Relaxed structures: amorphous Fe76B17C7

A learned potential made each cell by melting and quenching, and DFT then relaxed it at 0 K.

A cell of the glass, with its volume free (B16C7Fe74), relaxed in r2SCAN:
97
Lattice="9.9786 0 0 0 9.9786 0 0 0 9.9786" pbc="T T T"
Fe 2.401 1.468 0.011
Fe 0.124 0.612 0.124
Fe 7.742 0.339 0.217
Fe 1.995 4.308 0.292
Fe 6.325 4.552 0.52
Fe 8.958 5.85 0.707
Fe 5.916 8.954 0.78
B 5.675 2.51 0.854
Fe 9.923 3.281 1.094
Fe 7.665 2.691 1.303
B 4.95 7.313 1.297
Fe 1.365 6.475 1.368
Fe 3.841 3.182 1.476
Fe 1.692 9.162 1.461
Fe 9.241 8.541 1.618
Fe 3.839 0.224 1.929
Fe 7.158 7.131 1.883
B 3.128 5.204 1.998
C 7.335 9.27 2.094
Fe 8.671 0.846 2.41
Fe 1.51 1.489 2.368
B 0.058 5.034 2.448
Fe 5.25 5.661 2.372
Fe 6.124 0.848 2.563
Fe 7.946 4.729 2.569
Fe 3.315 7.33 2.554
Fe 1.739 3.872 2.748
Fe 5.799 3.372 2.844
B 1.25 7.947 3.082
Fe 9.427 6.906 3.273
Fe 5.42 8.3 3.266
B 7.518 2.319 3.352
Fe 9.62 2.776 3.607
Fe 3.616 2.072 3.672
Fe 0.073 9.598 3.748
Fe 1.737 5.993 3.824
Fe 3.838 4.602 3.933
Fe 2.501 9.559 3.858
B 4.634 0.156 4.046
Fe 7.764 8.708 4.068
B 4.61 6.561 4.246
Fe 7.282 6.32 4.318
Fe 9.611 4.951 4.52
Fe 7.417 3.866 4.721
C 5.403 3.665 4.753
Fe 5.851 1.764 4.896
Fe 8.279 1.312 5.009
Fe 1.917 3.591 5.202
B 5.731 7.461 5.286
Fe 0.839 8.016 5.292
Fe 0.999 1.088 5.383
Fe 3.761 8.236 5.354
B 8.931 7.049 5.457
Fe 3.549 0.836 5.688
Fe 5.967 9.472 5.675
Fe 5.614 5.379 5.783
Fe 3.183 5.876 5.88
B 2.219 9.292 6.216
Fe 9.671 3.259 6.333
Fe 4.242 3.436 6.31
Fe 0.826 5.739 6.298
Fe 8.675 9.35 6.291
B 7.097 0.939 6.65
Fe 8.294 5.284 6.613
Fe 7.062 3.05 6.827
Fe 7.118 7.332 6.863
C 0.501 1.677 7.173
Fe 5.181 1.453 7.325
Fe 2.404 2.124 7.33
B 4.298 5.219 7.541
Fe 2.171 7.417 7.542
Fe 4.76 7.406 7.461
Fe 9.5 7.486 7.468
Fe 0.966 9.864 7.759
Fe 8.739 1.301 7.876
Fe 2.365 4.585 7.874
Fe 3.494 9.67 7.956
Fe 6.212 4.948 8.103
Fe 6.643 9.479 8.173
B 9.042 9.349 8.491
C 3.722 1.573 8.564
B 7.999 6.065 8.587
Fe 0.211 5.525 8.669
Fe 0.603 2.782 8.815
Fe 8.412 3.939 8.854
Fe 6.72 2.286 9.047
Fe 4.313 3.379 8.967
C 4.992 8.814 8.972
B 2.065 6.313 9.347
Fe 6.032 6.96 9.439
C 1.917 9.53 9.432
Fe 8.214 7.836 9.536
Fe 0.706 7.999 9.509
C 8.772 2.156 9.702
Fe 4.921 0.849 9.84
Fe 3.429 8.133 9.947
Fe 3.986 5.675 9.972

A cell of the glass, with its volume free (B18C7Fe78), relaxed in r2SCAN:
103
Lattice="10.1851 0 0 0 10.1851 0 0 0 10.1851" pbc="T T T"
Fe 9.84 6.513 0.017
B 0.389 2.299 0.311
B 1.643 7.265 0.431
Fe 4.096 2.275 0.53
B 2.983 6.139 0.687
Fe 9.276 8.781 0.672
B 1.82 9.078 0.678
Fe 1.79 3.845 0.826
Fe 6.021 3.885 0.894
C 6.432 5.907 0.856
Fe 8.281 4.913 1.237
Fe 9.09 1.235 1.267
Fe 1.938 1.299 1.437
Fe 6.291 1.338 1.416
Fe 6.055 9.114 1.389
B 0.157 5.03 1.513
Fe 3.791 9.824 1.46
Fe 4.902 7.076 1.671
Fe 7.665 7.207 1.706
Fe 3.983 4.72 1.871
Fe 2.556 7.784 2.115
B 4.159 1.391 2.34
Fe 0.15 3.028 2.405
Fe 0.156 7 2.454
Fe 0.601 9.757 2.568
Fe 7.839 10.006 2.73
Fe 7.802 2.962 2.751
Fe 1.794 5.187 2.83
B 8.991 8.384 2.76
Fe 2.846 2.834 2.977
Fe 6.271 5.423 3.009
Fe 5.404 2.86 3.097
B 4.18 8.643 3.156
Fe 9.26 5.042 3.401
Fe 5.379 0.163 3.47
B 1.248 1.544 3.516
C 1.772 6.896 3.613
Fe 6.131 7.976 3.633
Fe 3.064 0.423 3.884
B 6.96 1.438 3.885
Fe 3.79 6.672 3.869
Fe 9.266 1.245 4.007
B 9.171 3.264 4.406
Fe 4.055 4.38 4.359
Fe 8.186 6.94 4.403
Fe 1.211 3.711 4.627
Fe 9.506 8.939 4.592
Fe 2.026 8.468 4.667
Fe 7.051 4.264 5.017
Fe 0.912 0.389 5.188
Fe 0.624 6.519 5.188
Fe 7.009 9.986 5.25
Fe 5.628 6.139 5.312
Fe 5.334 1.946 5.378
Fe 4.495 8.51 5.39
Fe 7.879 2.185 5.721
B 6.612 7.886 5.721
Fe 2.794 2.058 5.838
C 2.763 4.143 5.756
Fe 9.43 4.672 5.863
B 2.771 10.011 5.921
Fe 2.985 6.162 6.234
B 8.236 8.411 6.215
Fe 0.055 2.357 6.334
B 6.3 3.198 6.745
Fe 4.471 4.175 6.675
Fe 8.815 0.186 6.797
Fe 7.819 6.419 6.772
Fe 0.154 8.445 6.763
Fe 4.527 0.193 6.893
B 6.429 4.957 6.976
C 1.462 7.109 7.21
Fe 2.904 8.466 7.34
Fe 1.737 4.013 7.372
Fe 1.368 0.37 7.51
Fe 6.547 9.049 7.473
Fe 5.131 6.89 7.551
Fe 8.119 3.826 7.661
C 10.049 3.841 7.673
Fe 6.755 1.444 7.787
Fe 10.14 5.939 7.797
Fe 4.254 2.121 8.14
C 4.058 5.376 8.1
C 4.672 8.857 8.275
Fe 8.592 7.977 8.448
B 9.764 9.731 8.501
Fe 9.517 1.828 8.568
Fe 5.815 3.864 8.689
Fe 2.333 6.183 8.804
Fe 1.886 2.307 9.02
Fe 1.046 8.264 8.961
Fe 7.522 5.645 9.204
Fe 2.966 0.13 9.367
Fe 3.396 4.158 9.442
Fe 5.34 0.086 9.501
Fe 7.809 0.086 9.546
Fe 9.961 4.136 9.643
Fe 6.359 7.839 9.597
B 5.947 2.068 9.676
Fe 4.885 5.893 9.818
Fe 3.672 8.069 9.828
Fe 0.581 0.281 10.014
Fe 7.867 2.813 10.024

A cell of the glass, with its volume free (B18C7Fe78), relaxed in r2SCAN:
103
Lattice="10.1727 0 0 0 10.1727 0 0 0 10.1727" pbc="T T T"
B 4.74 5.603 0.014
Fe 6.673 5.142 0.057
Fe 1.101 5.779 0.517
Fe 7.624 8.932 0.504
Fe 0.063 8.706 0.681
Fe 4.876 3.558 0.925
Fe 6.798 1.119 1.047
Fe 5.537 7.326 1.089
B 8.599 2.349 1.165
C 3.849 8.55 1.225
Fe 8.686 4.514 1.261
Fe 3.549 1.568 1.43
B 6.934 3.258 1.351
Fe 2.228 3.581 1.403
Fe 0.913 0.852 1.475
Fe 7.799 6.742 1.678
C 0.379 4.523 1.815
Fe 2.239 7.477 1.824
Fe 3.825 5.604 1.882
Fe 5.152 9.893 1.907
B 8.925 8.464 2.294
Fe 8.862 0.385 2.38
Fe 10.1 6.767 2.466
Fe 2.631 9.735 2.491
Fe 0.104 2.745 2.634
Fe 6.379 4.781 2.682
B 0.481 8.963 2.653
Fe 5.424 2.211 2.928
Fe 7.061 8.822 3.032
Fe 7.877 2.583 3.099
B 6.259 6.894 3.069
B 6.901 0.724 3.211
Fe 1.605 5.237 3.21
B 4.061 0.74 3.441
Fe 4.41 7.995 3.357
Fe 2.35 2.085 3.581
Fe 9.368 4.706 3.647
B 3.229 6.363 3.737
Fe 0.666 0.351 4.048
Fe 1.772 7.99 4.032
Fe 3.567 4.186 4.08
Fe 8.039 6.627 4.343
B 5.514 3.671 4.36
Fe 9.432 8.577 4.419
Fe 5.202 5.884 4.545
B 6.256 7.76 4.65
Fe 5.679 9.965 4.662
Fe 7.366 4.352 4.84
Fe 8.221 0.35 4.9
Fe 3.142 9.736 4.935
Fe 9.458 2.466 5.118
Fe 0.378 6.461 5.129
Fe 6.715 2.106 5.224
Fe 4.28 1.882 5.259
Fe 1.196 4.071 5.317
C 2.807 3.053 5.564
Fe 1.672 1.465 5.824
Fe 2.8 6.59 5.81
B 10.002 0.487 6.055
Fe 4.856 7.842 6.055
Fe 9.279 4.865 6.193
Fe 1.069 8.804 6.202
C 6.744 0.472 6.397
Fe 5.303 4.196 6.37
Fe 7.251 8.719 6.379
Fe 7.005 6.183 6.47
B 2.824 0.148 6.839
Fe 2.943 4.443 7.037
Fe 7.639 3.496 7.093
Fe 9.22 7.13 7.113
Fe 4.885 10.042 7.078
Fe 8.456 1.175 7.279
Fe 5.863 1.964 7.455
Fe 0.33 2.716 7.535
Fe 3.255 2.116 7.597
Fe 3.072 8.418 7.655
C 5.705 8.321 7.801
Fe 1.031 0.273 7.902
Fe 0.847 5.236 7.944
B 2.726 6.37 7.982
B 6.603 5.08 8.137
Fe 4.879 6.43 8.208
B 3.329 0.186 8.524
C 8.906 2.752 8.534
Fe 9.2 9.113 8.47
Fe 1.092 7.571 8.628
Fe 6.87 10.118 8.64
B 1.906 3.426 8.716
Fe 5 3.885 8.714
Fe 8.658 4.899 8.665
Fe 7.167 7.377 8.771
Fe 4.797 1.369 9.523
Fe 7.245 2.723 9.495
Fe 2.932 4.939 9.526
Fe 4.928 9.005 9.52
Fe 1.909 1.566 9.628
Fe 9.168 1.058 9.772
B 3.377 2.94 9.769
C 0.638 10.123 9.762
Fe 9.229 6.819 9.851
Fe 3.326 7.175 9.941
Fe 0.093 3.419 10.037
Fe 2.471 9.434 10.133
